Relaxed structures from a DFT study of these cases:
- (cyclopentadienyl)tris(dimethylamido)hafnium adsorbed on a full inhibitor layer of ethanol (bound by EtOH → C2H5O* + ½ H2; 4.7 per nm²) on bare Cu(111)
- the reaction HfCp(NMe2)3 → C11H22HfN3* + H* (by C-H scission; HfCp(NMe2)3 = (cyclopentadienyl)tris(dimethylamido)hafnium) at a full inhibitor layer of ethanol (bound by EtOH → C2H5O* + ½ H2; 4.7 per nm²) on bare Cu(111)
- the reaction [C2H5O]* + HfCp(NMe2)3 → NMe2* + [C2H5O]Hf(C5H5)(NMe2)2 (HfCp(NMe2)3 = (cyclopentadienyl)tris(dimethylamido)hafnium) at a full inhibitor layer of ethanol (bound by EtOH → C2H5O* + ½ H2; 4.7 per nm²) on bare Cu(111)
- the reaction HfCp(NMe2)3 → Hf(C5H5)(NMe2)2* + NMe2* (HfCp(NMe2)3 = (cyclopentadienyl)tris(dimethylamido)hafnium) at a full inhibitor layer of ethanol (bound by EtOH → C2H5O* + ½ H2; 4.7 per nm²) on bare Cu(111)
- (cyclopentadienyl)tris(dimethylamido)hafnium adsorbed on a full inhibitor layer of ethanol (bound by EtOH → C2H5O* + ½ H2; 4.7 per nm²), less one molecule per cell, on bare Cu(111)
- the reaction HfCp(NMe2)3 → Hf(C5H5)(NMe2)2* + NMe2* (HfCp(NMe2)3 = (cyclopentadienyl)tris(dimethylamido)hafnium) at a full inhibitor layer of ethanol (bound by EtOH → C2H5O* + ½ H2; 4.7 per nm²), less one molecule per cell, on bare Cu(111)
- the reaction [C2H5O]* + HfCp(NMe2)3 → NMe2* + [C2H5O]Hf(C5H5)(NMe2)2 (HfCp(NMe2)3 = (cyclopentadienyl)tris(dimethylamido)hafnium) at a full inhibitor layer of ethanol (bound by EtOH → C2H5O* + ½ H2; 4.7 per nm²), less one molecule per cell, on bare Cu(111)
- the reaction HfCp(NMe2)3 → C11H22HfN3* + H* (by C-H scission; HfCp(NMe2)3 = (cyclopentadienyl)tris(dimethylamido)hafnium) at a full inhibitor layer of ethanol (bound by EtOH → C2H5O* + ½ H2; 4.7 per nm²), less one molecule per cell, on bare Cu(111)

They can include metastable forms and reference structures, such as a clean host or a free molecule. Learned potentials proposed many of the starting structures, and made any amorphous part.

A slab (C25Cu108H58HfN3O7), relaxed in r2SCAN+rVV10 with the first 54 atoms held:
202
Lattice="13.0813 0 0 -6.5407 11.3288 0 0 0 30" pbc="T T F"
Cu 2.907 0 6
Cu 7.267 0 6
Cu 11.628 0 6
Cu 0.727 1.259 6
Cu 5.087 1.259 6
Cu 9.448 1.259 6
Cu -1.454 2.518 6
Cu 2.907 2.518 6
Cu 7.267 2.518 6
Cu 0.727 3.776 6
Cu 5.087 3.776 6
Cu 9.448 3.776 6
Cu -1.454 5.035 6
Cu 2.907 5.035 6
Cu 7.267 5.035 6
Cu -3.634 6.294 6
Cu 0.727 6.294 6
Cu 5.087 6.294 6
Cu -1.454 7.553 6
Cu 2.907 7.553 6
Cu 7.267 7.553 6
Cu -3.634 8.811 6
Cu 0.727 8.811 6
Cu 5.087 8.811 6
Cu -5.814 10.07 6
Cu -1.453 10.07 6
Cu 2.907 10.07 6
Cu 1.454 0 8.056
Cu 5.814 0 8.056
Cu 10.174 0 8.056
Cu -0.727 1.259 8.056
Cu 3.634 1.259 8.056
Cu 7.994 1.259 8.056
Cu 1.454 2.518 8.056
Cu 5.814 2.518 8.056
Cu 10.174 2.518 8.056
Cu -0.727 3.776 8.056
Cu 3.634 3.776 8.056
Cu 7.994 3.776 8.056
Cu -2.907 5.035 8.056
Cu 1.454 5.035 8.056
Cu 5.814 5.035 8.056
Cu -0.727 6.294 8.056
Cu 3.634 6.294 8.056
Cu 7.994 6.294 8.056
Cu -2.907 7.553 8.056
Cu 1.454 7.553 8.056
Cu 5.814 7.553 8.056
Cu -5.087 8.811 8.056
Cu -0.727 8.811 8.056
Cu 3.634 8.811 8.056
Cu -2.907 10.07 8.056
Cu 1.454 10.07 8.056
Cu 5.814 10.07 8.056
Cu 2.18 1.23 10.101
Cu 10.909 1.243 10.128
Cu 6.532 1.253 10.058
Cu -0.011 2.505 10.127
Cu 4.326 2.488 10.102
Cu 8.695 2.514 10.116
Cu 2.184 3.743 10.118
Cu 6.533 3.767 10.116
Cu 10.884 3.764 10.088
Cu -0.005 5.018 10.082
Cu 4.348 4.989 10.107
Cu 8.716 5.015 10.124
Cu -2.183 6.296 10.113
Cu 2.187 6.272 10.099
Cu 6.551 6.263 10.079
Cu 4.361 7.549 10.11
Cu 8.721 7.55 10.091
Cu 0.001 7.552 10.124
Cu -2.191 8.821 10.074
Cu 2.176 8.791 10.091
Cu 6.545 8.792 10.1
Cu -4.373 10.083 10.139
Cu -0.015 10.062 10.114
Cu 4.356 10.064 10.11
Cu -2.206 11.319 10.122
Cu 2.177 11.304 10.086
Cu 6.536 11.322 10.11
Cu 7.253 0.037 12.115
Cu 0.717 1.234 12.132
Cu 5.118 1.237 12.089
Cu 9.411 1.232 12.104
Cu 0.71 3.768 12.099
Cu -1.44 5.074 12.106
Cu 5.086 6.238 12.07
Cu -3.584 6.269 12.116
Cu 0.698 6.339 12.108
Cu 2.958 7.513 12.137
Cu 7.24 7.525 12.105
Cu -1.44 7.559 12.146
Cu 5.083 8.742 12.132
Cu -3.683 8.789 12.083
Cu -5.797 10.038 12.111
Cu -1.398 10.117 12.137
Cu 2.898 10.104 12.132
Cu 11.583 0.038 12.199
Cu 2.952 2.424 12.21
Cu 7.237 2.475 12.209
Cu 11.616 2.494 12.161
Cu 5.072 3.709 12.186
Cu 9.385 3.7 12.166
Cu 7.203 4.927 12.193
Cu 2.976 4.999 12.156
Cu 0.718 8.833 12.155
H -3.491 11.049 13.325
O -2.169 3.884 13.531
O 1.49 5.145 13.521
O 8.035 6.256 13.49
O -2.287 8.939 13.482
O 5.866 9.978 13.549
N 1.941 1.468 13.635
O 2.189 8.796 13.553
C 2.623 0.297 14.145
Cu 5.642 2.313 14.122
H 0.871 3.099 14.408
H 3.492 6.522 14.63
H 5.82 6.684 14.716
H -4.607 10.973 14.703
H 2.595 11.158 14.665
H 3.451 0.573 14.826
C 1.488 2.27 14.751
H 11.736 1.811 14.924
C -1.981 3.851 14.931
C 1.601 5.543 14.879
C 7.921 6.327 14.897
C -2.258 8.926 14.899
C 2.257 9.055 14.941
C 5.993 9.499 14.881
H 1.025 6.462 15.027
H -2.357 6.783 15.012
H -0.722 7.441 15.024
H 5.326 8.64 15.015
H 7.019 9.133 15.032
H 0.912 10.751 15.011
H 7.646 3.151 15.111
H 10.014 2.019 15.204
H -0.996 4.275 15.171
H 3.623 4.845 15.159
H 6.206 5.035 15.186
H 8.258 7.317 15.233
H 2.349 2.684 15.305
H 8.592 5.584 15.349
C 3.041 5.765 15.279
C 6.492 6.081 15.331
H 3.263 8.805 15.301
H -3.273 9.112 15.28
H -1.625 9.753 15.254
C 1.95 10.5 15.257
C 10.998 2.432 15.436
H 10.352 4.495 15.411
C -1.737 7.596 15.397
H 0.892 1.676 15.459
H 1.144 4.777 15.523
H 1.551 8.4 15.472
H 12.893 0.063 15.849
H 4.648 10.93 15.759
C 5.66 10.551 15.911
H 8.048 1.706 16.022
C 7.478 2.638 16.069
O 6.072 2.295 16.155
H 3.108 6.106 16.316
H 2.133 10.695 16.316
H 6.345 6.363 16.379
H 11.171 2.367 16.515
H -1.723 7.546 16.49
H -4.34 10.746 16.844
H 5.726 10.125 16.917
H 9.03 3.745 17.03
H 2.141 1.152 17.134
C 7.977 3.512 17.201
H 2.632 3.66 17.184
H 7.427 4.453 17.243
H 6.926 0.095 17.409
H 4.968 4.949 17.369
C 2.484 0.207 17.552
H -2.575 9.438 17.625
N 3.915 0.21 17.784
Hf 5.094 1.884 17.93
C 3.317 3.606 18.017
C 4.548 4.304 18.123
H 8.386 0.663 18.228
H 7.892 3.015 18.168
C -2.252 10.235 18.308
C 7.365 0.291 18.397
H -1.177 10.138 18.446
H 1.927 0.017 18.485
H 0.901 10.649 18.908
N 6.568 1.244 19.149
C 3.139 2.851 19.201
H -2.734 10.042 19.279
H 2.305 2.204 19.422
C 5.133 3.963 19.36
H 6.091 4.306 19.722
C 4.263 3.061 20.023
H 8.203 1.892 20.308
C 7.175 1.516 20.428
H 7.238 0.606 21.04
H 6.608 2.259 20.984
H 4.429 2.6 20.984

A slab (C14Cu108H36NO6), relaxed in r2SCAN+rVV10 with the first 54 atoms held:
165
Lattice="13.0813 0 0 -6.5407 11.3288 0 0 0 30" pbc="T T F"
Cu 2.907 0 6
Cu 7.267 0 6
Cu 11.628 0 6
Cu 0.727 1.259 6
Cu 5.087 1.259 6
Cu 9.448 1.259 6
Cu -1.454 2.518 6
Cu 2.907 2.518 6
Cu 7.267 2.518 6
Cu 0.727 3.776 6
Cu 5.087 3.776 6
Cu 9.448 3.776 6
Cu -1.454 5.035 6
Cu 2.907 5.035 6
Cu 7.267 5.035 6
Cu -3.634 6.294 6
Cu 0.727 6.294 6
Cu 5.087 6.294 6
Cu -1.454 7.553 6
Cu 2.907 7.553 6
Cu 7.267 7.553 6
Cu -3.634 8.811 6
Cu 0.727 8.811 6
Cu 5.087 8.811 6
Cu -5.814 10.07 6
Cu -1.453 10.07 6
Cu 2.907 10.07 6
Cu 1.454 0 8.056
Cu 5.814 0 8.056
Cu 10.174 0 8.056
Cu -0.727 1.259 8.056
Cu 3.634 1.259 8.056
Cu 7.994 1.259 8.056
Cu 1.454 2.518 8.056
Cu 5.814 2.518 8.056
Cu 10.174 2.518 8.056
Cu -0.727 3.776 8.056
Cu 3.634 3.776 8.056
Cu 7.994 3.776 8.056
Cu -2.907 5.035 8.056
Cu 1.454 5.035 8.056
Cu 5.814 5.035 8.056
Cu -0.727 6.294 8.056
Cu 3.634 6.294 8.056
Cu 7.994 6.294 8.056
Cu -2.907 7.553 8.056
Cu 1.454 7.553 8.056
Cu 5.814 7.553 8.056
Cu -5.087 8.811 8.056
Cu -0.727 8.811 8.056
Cu 3.634 8.811 8.056
Cu -2.907 10.07 8.056
Cu 1.454 10.07 8.056
Cu 5.814 10.07 8.056
Cu 6.533 1.252 10.047
Cu 2.184 1.23 10.107
Cu 10.918 1.241 10.118
Cu -0.003 2.496 10.143
Cu 4.319 2.488 10.094
Cu 8.713 2.517 10.091
Cu 2.18 3.746 10.126
Cu 6.536 3.777 10.094
Cu 10.896 3.762 10.09
Cu -0.009 5.011 10.091
Cu 4.335 5.006 10.091
Cu 8.713 5.018 10.131
Cu -2.187 6.286 10.131
Cu 2.177 6.277 10.103
Cu 6.547 6.267 10.086
Cu 8.718 7.547 10.094
Cu -0.005 7.551 10.126
Cu 4.354 7.553 10.115
Cu -2.188 8.814 10.074
Cu 2.174 8.794 10.095
Cu 6.54 8.793 10.11
Cu -4.369 10.079 10.136
Cu -0.016 10.061 10.114
Cu 4.353 10.059 10.11
Cu -6.535 11.319 10.108
Cu -2.204 11.314 10.119
Cu 2.18 11.303 10.087
Cu 7.258 0.043 12.11
Cu 5.119 1.243 12.067
Cu 9.426 1.231 12.089
Cu 7.283 2.485 12.113
Cu 9.411 3.719 12.146
Cu 0.696 3.751 12.119
Cu 5.052 3.751 12.101
Cu -1.456 5.055 12.143
Cu 5.074 6.249 12.075
Cu -3.597 6.271 12.141
Cu 0.682 6.331 12.107
Cu 7.234 7.531 12.115
Cu -3.672 8.79 12.076
Cu -5.769 10.039 12.119
Cu -1.396 10.115 12.136
Cu 2.893 10.113 12.149
Cu 11.598 0.027 12.165
Cu 0.752 1.213 12.156
Cu 2.939 2.445 12.229
Cu 11.624 2.469 12.172
Cu 7.197 4.929 12.218
Cu 2.965 5.016 12.167
Cu -1.448 7.546 12.162
Cu 2.935 7.516 12.155
Cu 5.064 8.726 12.15
Cu 0.713 8.823 12.154
H -3.402 11.085 13.389
O 1.446 5.095 13.494
O 8.007 6.283 13.509
O -2.288 8.939 13.482
O 5.844 10.007 13.493
O -2.187 3.791 13.553
O 2.173 8.839 13.562
N 1.964 1.471 13.676
Cu 5.805 2.495 13.939
C 2.745 0.369 14.201
H 0.714 2.963 14.471
H 3.606 0.733 14.793
C 1.434 2.217 14.807
H 3.358 6.456 14.812
H 1.716 11.191 14.799
C 1.448 5.472 14.868
C 7.887 6.395 14.92
H 5.763 6.72 14.87
C -2.403 8.946 14.899
C 5.824 10.004 14.915
H 0.265 10.196 14.905
H -4.402 11.058 14.861
H 9.59 1.927 14.977
H 8.659 3.423 15.009
C 10.797 3.708 14.968
H 0.874 6.398 14.972
H -2.146 6.821 15.018
C 2.098 9.069 14.961
H 12.018 0.789 15.079
H 6.225 5.035 15.122
H 4.011 11.142 15.074
H 3.442 4.747 15.245
H 8.151 7.419 15.215
H -3.466 8.982 15.167
H -0.669 7.749 15.305
H 5.382 9.061 15.263
H -1.94 9.86 15.291
H 6.857 10.034 15.286
C 1.287 10.306 15.281
H 2.236 2.729 15.362
C 9.564 2.939 15.39
H -1.381 3.222 15.361
H -2.309 4.724 15.381
C 2.859 5.663 15.377
H 8.61 5.717 15.392
C 6.483 6.069 15.377
H 1.644 8.196 15.444
H 3.117 9.161 15.357
C 5.038 11.185 15.439
H 0.928 1.544 15.514
H 0.926 4.709 15.456
C -1.745 7.722 15.491
H 2.859 5.934 16.437
H 1.248 10.479 16.36
H 9.499 2.871 16.48
H 6.381 6.204 16.457
H 5.023 11.199 16.532
H -1.913 7.662 16.57

A molecule (C11H22HfN2O), relaxed in r2SCAN+rVV10:
37
C11H22HfN2O
C -0.467 1.288 -3.677
C 0.115 1.968 -2.451
O 0.319 1.054 -1.416
H -1.438 0.848 -3.444
H 0.197 0.492 -4.019
H -0.6 2.004 -4.49
H 1.072 2.44 -2.705
H -0.558 2.77 -2.116
Hf -0.083 0.121 0.23
C -2.015 1.734 0.587
C -2.547 0.505 0.124
C -2.335 -0.472 1.126
C -1.65 0.149 2.197
C -1.459 1.514 1.862
H -2.009 2.666 0.042
H -3.03 0.341 -0.829
H -2.621 -1.511 1.072
H -1.331 -0.336 3.107
H -0.956 2.252 2.468
C 0.682 -2.902 0.52
N 0.169 -1.834 -0.305
C -0.478 -2.341 -1.495
H -0.115 -3.579 0.869
H 1.407 -3.521 -0.03
H 1.186 -2.495 1.399
H -1.328 -3.004 -1.26
H -0.855 -1.52 -2.112
H 0.221 -2.92 -2.118
C 2.747 0.211 0.81
N 1.479 0.379 1.507
C 1.699 0.733 2.887
H 3.346 -0.594 1.259
H 2.587 -0.052 -0.241
H 3.349 1.13 0.834
H 0.756 0.843 3.42
H 2.256 1.677 2.982
H 2.289 -0.037 3.407

A slab (C23Cu108H53HfN3O6), relaxed in r2SCAN+rVV10 with the first 54 atoms held:
194
Lattice="13.0813 0 0 -6.5407 11.3288 0 0 0 30" pbc="T T F"
Cu 2.907 0 6
Cu 7.267 0 6
Cu 11.628 0 6
Cu 0.727 1.259 6
Cu 5.087 1.259 6
Cu 9.448 1.259 6
Cu -1.454 2.518 6
Cu 2.907 2.518 6
Cu 7.267 2.518 6
Cu 0.727 3.776 6
Cu 5.087 3.776 6
Cu 9.448 3.776 6
Cu -1.454 5.035 6
Cu 2.907 5.035 6
Cu 7.267 5.035 6
Cu -3.634 6.294 6
Cu 0.727 6.294 6
Cu 5.087 6.294 6
Cu -1.454 7.553 6
Cu 2.907 7.553 6
Cu 7.267 7.553 6
Cu -3.634 8.811 6
Cu 0.727 8.811 6
Cu 5.087 8.811 6
Cu -5.814 10.07 6
Cu -1.453 10.07 6
Cu 2.907 10.07 6
Cu 1.454 0 8.056
Cu 5.814 0 8.056
Cu 10.174 0 8.056
Cu -0.727 1.259 8.056
Cu 3.634 1.259 8.056
Cu 7.994 1.259 8.056
Cu 1.454 2.518 8.056
Cu 5.814 2.518 8.056
Cu 10.174 2.518 8.056
Cu -0.727 3.776 8.056
Cu 3.634 3.776 8.056
Cu 7.994 3.776 8.056
Cu -2.907 5.035 8.056
Cu 1.454 5.035 8.056
Cu 5.814 5.035 8.056
Cu -0.727 6.294 8.056
Cu 3.634 6.294 8.056
Cu 7.994 6.294 8.056
Cu -2.907 7.553 8.056
Cu 1.454 7.553 8.056
Cu 5.814 7.553 8.056
Cu -5.087 8.811 8.056
Cu -0.727 8.811 8.056
Cu 3.634 8.811 8.056
Cu -2.907 10.07 8.056
Cu 1.454 10.07 8.056
Cu 5.814 10.07 8.056
Cu 8.724 0.007 10.096
Cu 2.18 1.249 10.089
Cu 6.511 1.244 10.097
Cu 10.897 1.237 10.138
Cu -0.023 2.527 10.128
Cu 4.347 2.494 10.089
Cu 8.724 2.504 10.089
Cu 2.181 3.759 10.129
Cu 6.544 3.78 10.099
Cu 10.886 3.754 10.087
Cu 0.001 5.026 10.086
Cu 4.33 5.02 10.101
Cu 8.714 5.014 10.129
Cu -2.201 6.301 10.125
Cu 2.165 6.268 10.095
Cu 6.543 6.279 10.089
Cu 0.002 7.533 10.131
Cu 8.706 7.532 10.085
Cu 4.365 7.558 10.099
Cu -2.178 8.799 10.081
Cu 2.153 8.798 10.096
Cu 6.535 8.787 10.123
Cu -0.013 10.046 10.088
Cu -4.378 10.081 10.124
Cu 4.367 10.059 10.097
Cu -2.183 11.312 10.128
Cu 6.523 11.31 10.083
Cu 0.711 1.251 12.063
Cu 2.894 2.533 12.132
Cu 7.241 2.496 12.088
Cu 5.086 3.772 12.092
Cu 9.419 3.785 12.133
Cu -1.468 5.023 12.063
Cu 0.708 6.305 12.147
Cu 5.061 6.273 12.092
Cu 2.904 7.55 12.085
Cu 7.24 7.556 12.132
Cu -3.648 8.802 12.06
Cu -1.475 10.085 12.123
Cu 2.884 10.059 12.082
Cu 0.725 11.325 12.091
Cu 11.605 0.01 12.159
Cu 9.388 1.18 12.185
Cu 5.157 1.255 12.189
Cu -1.413 2.506 12.195
Cu 0.694 3.714 12.165
Cu 2.976 5.036 12.202
Cu 7.205 4.952 12.182
Cu -3.59 6.28 12.183
Cu -1.49 7.485 12.165
Cu 5.032 8.733 12.185
Cu 0.793 8.816 12.188
Cu -5.772 10.053 12.156
Cu -3.673 11.271 12.184
O 3.626 1.271 13.518
O 10.114 2.507 13.52
O 1.428 5.011 13.524
O 7.957 6.271 13.508
O -0.77 8.806 13.5
O 5.821 10.045 13.519
H 2.33 7.805 14.596
H 3.949 8.49 14.61
H -3.082 8.994 14.842
H -5.142 11.034 14.829
C 3.629 1.425 14.93
H 8.034 1.561 14.916
C 9.948 2.549 14.93
H 7.942 3.324 14.875
H 4.296 3.47 14.891
H -0.346 3.557 14.928
C 1.308 4.931 14.936
C 7.854 6.319 14.925
H 5.747 6.737 14.91
C -0.936 8.876 14.907
H 1.435 10.051 14.919
C 6.029 10.061 14.927
H 0.031 0.816 15.002
H 5.601 2.286 15.04
H -0.82 5.262 14.955
H -2.449 7.351 15.012
H 6.14 5.021 15.064
H 3.027 10.778 15.069
H 6.442 9.089 15.23
H -0.789 9.919 15.221
H 2.608 1.657 15.26
C 8.484 2.478 15.307
H 10.392 3.479 15.307
H 2.034 4.196 15.31
C -0.095 4.538 15.343
H 8.164 7.315 15.264
C 3.164 8.087 15.269
C -2.305 8.389 15.324
C -6.11 11.175 15.319
H 3.915 0.467 15.386
H 10.503 1.71 15.374
C 4.581 2.521 15.357
H 8.556 5.591 15.353
H 1.573 5.904 15.367
C 6.44 6.026 15.37
H -0.147 8.276 15.381
H 5.063 10.174 15.43
C 2.24 10.255 15.642
H 3.553 7.18 15.737
N 2.746 9.049 16.26
H 8.357 2.499 16.394
H 4.568 2.647 16.443
H -0.19 4.493 16.432
H -2.432 8.454 16.408
H 1.861 10.957 16.392
H -5.957 11.195 16.402
H 6.348 6.107 16.457
H 4.25 11.168 17.215
H -0.03 7.18 17.401
H 4.102 5.278 17.47
H -0.233 9.861 17.454
H 2.416 5.772 17.639
C 3.381 5.752 18.155
C 0.243 7.822 18.227
C 10.89 0.006 18.287
Hf 2.624 8.731 18.268
C 0.135 9.237 18.254
H 11.963 0.09 18.515
H 10.434 0.98 18.527
N 3.803 7.085 18.526
H 5.858 6.593 18.63
H 3.279 5.09 19.031
N 3.738 10.257 19.038
C 5.064 7.052 19.238
C 0.778 7.403 19.464
H 5.384 8.063 19.495
C 0.599 9.685 19.511
H 0.991 6.385 19.752
H 0.652 10.713 19.839
H 4.992 6.464 20.166
C 0.999 8.553 20.258
C 3.889 10.482 20.46
H 4.95 10.565 20.737
H 9.936 0.083 20.787
H 3.468 9.657 21.038
H 1.397 8.559 21.261

A slab (C23Cu108H53HfN3O6), relaxed in r2SCAN+rVV10 with the first 54 atoms held:
194
Lattice="13.0813 0 0 -6.5407 11.3288 0 0 0 30" pbc="T T F"
Cu 2.907 0 6
Cu 7.267 0 6
Cu 11.628 0 6
Cu 0.727 1.259 6
Cu 5.087 1.259 6
Cu 9.448 1.259 6
Cu -1.454 2.518 6
Cu 2.907 2.518 6
Cu 7.267 2.518 6
Cu 0.727 3.776 6
Cu 5.087 3.776 6
Cu 9.448 3.776 6
Cu -1.454 5.035 6
Cu 2.907 5.035 6
Cu 7.267 5.035 6
Cu -3.634 6.294 6
Cu 0.727 6.294 6
Cu 5.087 6.294 6
Cu -1.454 7.553 6
Cu 2.907 7.553 6
Cu 7.267 7.553 6
Cu -3.634 8.811 6
Cu 0.727 8.811 6
Cu 5.087 8.811 6
Cu -5.814 10.07 6
Cu -1.453 10.07 6
Cu 2.907 10.07 6
Cu 1.454 0 8.056
Cu 5.814 0 8.056
Cu 10.174 0 8.056
Cu -0.727 1.259 8.056
Cu 3.634 1.259 8.056
Cu 7.994 1.259 8.056
Cu 1.454 2.518 8.056
Cu 5.814 2.518 8.056
Cu 10.174 2.518 8.056
Cu -0.727 3.776 8.056
Cu 3.634 3.776 8.056
Cu 7.994 3.776 8.056
Cu -2.907 5.035 8.056
Cu 1.454 5.035 8.056
Cu 5.814 5.035 8.056
Cu -0.727 6.294 8.056
Cu 3.634 6.294 8.056
Cu 7.994 6.294 8.056
Cu -2.907 7.553 8.056
Cu 1.454 7.553 8.056
Cu 5.814 7.553 8.056
Cu -5.087 8.811 8.056
Cu -0.727 8.811 8.056
Cu 3.634 8.811 8.056
Cu -2.907 10.07 8.056
Cu 1.454 10.07 8.056
Cu 5.814 10.07 8.056
Cu 8.723 0.004 10.093
Cu 6.511 1.242 10.094
Cu 10.899 1.242 10.12
Cu 2.165 1.251 10.11
Cu -0.006 2.517 10.143
Cu 4.349 2.495 10.084
Cu 8.728 2.501 10.086
Cu 2.187 3.765 10.123
Cu 6.55 3.78 10.095
Cu 10.893 3.755 10.081
Cu 0.004 5.03 10.076
Cu 4.338 5.022 10.104
Cu 8.717 5.011 10.126
Cu -2.2 6.307 10.127
Cu 2.17 6.274 10.099
Cu 6.549 6.281 10.093
Cu -0.002 7.537 10.133
Cu 4.358 7.542 10.063
Cu 8.704 7.525 10.084
Cu -2.183 8.8 10.082
Cu 2.154 8.797 10.096
Cu 6.553 8.793 10.128
Cu -0.01 10.046 10.084
Cu -4.379 10.08 10.118
Cu 4.362 10.069 10.083
Cu -2.188 11.312 10.125
Cu 6.53 11.319 10.091
Cu 0.725 1.278 12.142
Cu 2.902 2.543 12.127
Cu 7.244 2.494 12.083
Cu 0.698 3.745 12.149
Cu 5.098 3.776 12.088
Cu 9.421 3.777 12.128
Cu -1.463 5.033 12.056
Cu 0.721 6.321 12.136
Cu 5.073 6.295 12.091
Cu 2.931 7.563 12.095
Cu -3.658 8.795 12.056
Cu 5.057 8.77 12.097
Cu 2.904 10.047 12.102
Cu -1.466 10.074 12.115
Cu 0.731 11.324 12.086
Cu 5.026 11.262 12.143
Cu 9.394 1.174 12.178
Cu 5.156 1.253 12.182
Cu -1.424 2.53 12.161
Cu 2.998 5.043 12.199
Cu 7.211 4.958 12.183
Cu -3.592 6.278 12.171
Cu -1.492 7.494 12.182
Cu 7.22 7.578 12.182
Cu 0.808 8.821 12.185
Cu 7.261 10.019 12.193
Cu -3.662 11.246 12.164
O 13.027 0.051 13.529
O 3.605 1.247 13.497
O 10.142 2.488 13.508
O 1.457 5.028 13.501
O 7.99 6.256 13.508
O -0.721 8.815 13.506
H 2.769 7.828 14.514
H -0.849 4.585 14.752
H 1.75 10.052 14.783
C 12.995 0.037 14.949
C 3.642 1.366 14.912
H 8.08 1.518 14.933
C 9.981 2.528 14.919
H 7.966 3.28 14.854
H 4.154 3.457 14.925
C 1.262 4.949 14.908
H -0.408 6.29 14.902
C 8.009 6.268 14.929
C -0.82 9.015 14.909
H -2.964 9.109 14.878
H 5.546 2.365 14.974
H 4.289 8.577 15.017
H 5.938 6.791 15.135
H -0.655 10.083 15.117
H -4.648 10.557 15.102
H 1.518 3.933 15.239
H 6.245 5.049 15.167
H -2.317 7.507 15.25
H 7.147 9.345 15.185
H 4.013 0.421 15.333
H 0.144 1.047 15.317
H 2.617 1.512 15.278
C 8.52 2.449 15.303
C 4.526 2.515 15.341
H 10.421 3.461 15.295
C -0.171 5.283 15.254
H 8.715 5.501 15.276
H 8.387 7.242 15.263
H 5.435 11.121 15.276
H 10.541 1.694 15.359
H 1.947 5.648 15.403
C 3.383 8.078 15.403
H -0.013 8.459 15.407
C -2.174 8.577 15.418
H 3.263 10.71 15.385
C 6.628 6.021 15.491
C -5.646 10.354 15.496
C 2.346 10.186 15.702
H 3.688 7.134 15.865
H -0.346 5.235 16.331
N 2.661 8.925 16.328
H 8.396 2.493 16.389
H 4.553 2.6 16.431
H 1.8 10.844 16.378
H -2.283 8.785 16.487
H 6.646 6.046 16.585
H -5.606 10.389 16.588
H 3.567 4.827 17.058
H 5.062 9.664 17.279
H -0.114 10.005 17.396
H 1.277 4.437 17.811
H 4.484 6.151 17.805
C 3.661 5.451 17.96
H 6.286 8.642 18.057
Hf 2.435 8.217 18.23
C 5.4 9.273 18.24
N 2.421 6.156 18.251
C 0.274 9.591 18.313
H -0.735 7.614 18.417
C 1.404 5.189 18.604
H 3.941 4.782 18.789
H 0.438 5.664 18.769
C -0.049 8.326 18.851
N 4.345 8.521 18.877
H 5.736 10.122 18.858
H 1.677 11.172 19.021
C 1.218 10.205 19.167
H 1.675 4.637 19.519
H 5.647 7.327 20.037
C 0.688 8.161 20.05
C 4.769 7.983 20.151
C 1.472 9.321 20.246
H 3.974 7.384 20.607
H 0.669 7.292 20.693
H 5.048 8.775 20.864
H 2.151 9.501 21.066
